Relaxed crystal structures

Rb2CrCl2F4 (I4/mmm), relaxed in r2SCAN+U:
{"group": "I4/mmm", "cell": {"a": 6.617, "c": 8.477}, "sites": [["Rb", "4d", 0, 0.5, 0.25], ["Cr", "2a", 0, 0, 0], ["Cl", "4e", 0, 0, 0.2751], ["F", "8h", 0.1932, 0.1932, 0]]}

K2MgCrF6 (P42/mmc), relaxed in r2SCAN+U:
{"group": "P4_2/mmc", "cell": {"a": 8.083, "c": 8.312}, "sites": [["K", "8n", 0.253, 0.253, 0.25], ["Cr", "2a", 0, 0, 0], ["Cr", "2d", 0, 0.5, 0.5], ["Mg", "2b", 0.5, 0.5, 0], ["Mg", "2c", 0, 0.5, 0], ["F", "2e", 0, 0, 0.25], ["F", "2f", 0.5, 0.5, 0.25], ["F", "4i", 0, 0.5, 0.2313], ["F", "4j", 0.2606, 0, 0], ["F", "4k", 0.2578, 0.5, 0.5], ["F", "4l", 0.2471, 0, 0.5], ["F", "4m", 0.2515, 0.5, 0]]}

K3Mg2Cr2F12 (C2/c), relaxed in r2SCAN+U:
{"group": "C2/c", "cell": {"a": 11.302, "b": 11.32, "c": 7.971, "beta": 89.96}, "sites": [["K", "4e", 0, 0.7455, 0.25], ["K", "8f", 0.2556, -0.001, 0.2496], ["Cr", "4a", 0, 0, 0], ["Cr", "4c", 0.25, 0.25, 0], ["Mg", "4b", 0, 0.5, 0], ["Mg", "4d", 0.25, 0.25, 0.5], ["F", "4e", 0, 0.9957, 0.25], ["F", "4e", 0, 0.5061, 0.25], ["F", "8f", 0.2553, 0.2506, 0.2479], ["F", "8f", 0.1258, 0.1198, 0.9944], ["F", "8f", 0.8754, 0.1211, 0.9943], ["F", "8f", 0.1291, 0.3753, 0.9955], ["F", "8f", 0.8705, 0.378, 0.9942]]}

K4AlCr2F12 (P42/mmc), relaxed in r2SCAN+U:
{"group": "P4_2/mmc", "cell": {"a": 8.183, "c": 7.905}, "sites": [["K", "8n", 0.2508, 0.2508, 0.25], ["Cr", "2a", 0, 0, 0], ["Cr", "2d", 0, 0.5, 0.5], ["Al", "2b", 0.5, 0.5, 0], ["F", "2e", 0, 0, 0.25], ["F", "2f", 0.5, 0.5, 0.25], ["F", "4i", 0, 0.5, 0.2623], ["F", "4j", 0.2406, 0, 0], ["F", "4k", 0.2761, 0.5, 0.5], ["F", "4l", 0.227, 0, 0.5], ["F", "4m", 0.2898, 0.5, 0]]}

K4MgCr2F11 (P42/mmc), relaxed in r2SCAN+U:
{"group": "P4_2/mmc", "cell": {"a": 8.26, "c": 7.822}, "sites": [["K", "8n", 0.2677, 0.2677, 0.25], ["Cr", "2a", 0, 0, 0], ["Cr", "2d", 0, 0.5, 0.5], ["Mg", "2c", 0, 0.5, 0], ["F", "2e", 0, 0, 0.25], ["F", "4i", 0, 0.5, 0.2538], ["F", "4j", 0.2669, 0, 0], ["F", "4k", 0.2298, 0.5, 0.5], ["F", "4l", 0.2454, 0, 0.5], ["F", "4m", 0.2311, 0.5, 0]]}

K4MgCr2F11 (C2/c), relaxed in r2SCAN+U:
{"group": "C2/c", "cell": {"a": 11.705, "b": 11.693, "c": 7.754, "beta": 90.01}, "sites": [["K", "4e", 0, 0.2696, 0.25], ["K", "4e", 0, 0.7274, 0.25], ["K", "8f", 0.2674, -0.0005, 0.2494], ["Cr", "4a", 0, 0, 0], ["Cr", "4c", 0.25, 0.25, 0], ["Mg", "4d", 0.25, 0.25, 0.5], ["F", "4e", 0, 0.0333, 0.25], ["F", "8f", 0.2364, 0.2352, 0.2462], ["F", "8f", 0.1344, 0.1348, 0.9693], ["F", "8f", 0.8775, 0.1218, 0.973], ["F", "8f", 0.1357, 0.3652, 0.0012], ["F", "8f", 0.8651, 0.3655, 0.001]]}

K4MgCr2F11 (C2/c), relaxed in HSE06:
{"group": "C2/c", "cell": {"a": 11.87, "b": 11.854, "c": 7.784, "beta": 90.04}, "sites": [["K", "4e", 0, 0.2678, 0.25], ["K", "4e", 0, 0.7285, 0.25], ["K", "8f", 0.2677, -0.0007, 0.2493], ["Cr", "4a", 0, 0, 0], ["Cr", "4c", 0.25, 0.25, 0], ["Mg", "4d", 0.25, 0.25, 0.5], ["F", "4e", 0, 0.0281, 0.25], ["F", "8f", 0.2379, 0.2367, 0.245], ["F", "8f", 0.1372, 0.1373, 0.972], ["F", "8f", 0.8783, 0.1207, 0.9765], ["F", "8f", 0.1374, 0.363, 0.0012], ["F", "8f", 0.8636, 0.3635, 0.0011]]}

K4MgCr2F11 (Pmma), relaxed in r2SCAN+U:
{"group": "Pmma", "cell": {"a": 8.113, "b": 5.723, "c": 11.471}, "sites": [["K", "2b", 0, 0.5, 0], ["K", "2d", 0, 0.5, 0.5], ["K", "4i", -0.0051, 0, 0.2683], ["Mg", "2e", 0.25, 0, 0.9996], ["Cr", "2f", 0.25, 0.5, 0.2427], ["Cr", "2f", 0.25, 0.5, 0.7548], ["F", "2a", 0, 0, 0], ["F", "4j", 0.0117, 0.5, 0.2393], ["F", "4k", 0.25, 0.2528, 0.1205], ["F", "4k", 0.25, 0.2494, 0.8798], ["F", "4k", 0.25, 0.2658, 0.3586], ["F", "4k", 0.25, 0.2623, 0.6354]]}
